Relaxed structures from a DFT study of the (11-21) twin boundary in WC-type MoP

They can include metastable forms and reference structures, such as a clean host or a free molecule. Learned potentials proposed many of the starting structures, and made any amorphous part.

One form of the boundary (MoP), relaxed in r2SCAN:
{"group": "C222_1", "cell": {"a": 5.604, "b": 7.138, "c": 26.097}, "sites": [["Mo", "4b", 0, 0.2941, 0.75], ["Mo", "8c", 0.0095, 0.4925, 0.8615], ["Mo", "8c", 0.0112, 0.0957, 0.9171], ["Mo", "8c", 0.0115, 0.3013, 0.0277], ["Mo", "8c", 0.0138, 0.1081, 0.1926], ["P", "4a", 0.1553, 0, 0.5], ["P", "8c", 0.1549, 0.3967, 0.5552], ["P", "8c", 0.1554, 0.206, 0.3895], ["P", "8c", 0.1577, 0.1906, 0.6654], ["P", "8c", 0.1679, 0.4044, 0.2805]]}

One form of the boundary (MoP), relaxed in r2SCAN:
{"group": "C222_1", "cell": {"a": 5.604, "b": 7.138, "c": 26.097}, "sites": [["Mo", "4b", 0, 0.2941, 0.25], ["Mo", "8c", 0.0095, 0.4925, 0.3615], ["Mo", "8c", 0.0111, 0.0957, 0.4171], ["Mo", "8c", 0.0114, 0.3013, 0.5277], ["Mo", "8c", 0.0138, 0.1081, 0.6926], ["P", "4a", 0.1553, 0, 0], ["P", "8c", 0.155, 0.3967, 0.0552], ["P", "8c", 0.1555, 0.206, 0.8895], ["P", "8c", 0.1577, 0.1906, 0.1654], ["P", "8c", 0.1679, 0.4044, 0.7805]]}

The cleaved cell (18 Mo and 18 P atoms, net moment 1.6 μB), relaxed in r2SCAN:
36
Lattice="2.8018 3.5689 0 -2.8018 3.5689 0 0 0 39.0965" pbc="T T F"
P -0.302 0.886 7.115
Mo 1.276 2.588 7.915
P -0.618 4.019 8.451
Mo 1.318 5.402 9.223
P 2.268 3.259 9.964
Mo -1.474 4.686 10.666
P -0.546 2.538 11.371
Mo 1.322 3.953 12.108
P -0.549 5.37 12.829
Mo -1.479 3.218 13.551
P -0.548 1.064 14.268
Mo 1.324 2.486 14.994
P -0.544 3.898 15.714
Mo 1.332 5.318 16.442
P 2.269 3.163 17.144
Mo -1.492 4.599 17.856
P -0.476 2.486 18.555
Mo 1.386 3.903 19.351
P 0.446 6.056 20.148
Mo -1.339 4.601 20.849
P 0.503 3.164 21.561
Mo -1.364 1.751 22.262
P -2.287 3.904 22.991
Mo 1.448 2.488 23.712
P 0.516 4.636 24.433
Mo -1.352 3.221 25.154
P 0.514 1.804 25.878
Mo 1.445 3.951 26.591
P 0.52 6.115 27.324
Mo -1.355 4.694 28.042
P 0.511 3.268 28.775
Mo -1.38 1.869 29.492
P -2.343 4.01 30.207
Mo 1.471 2.539 30.857
P 0.659 4.628 31.933
Mo -1.143 3.164 31.982
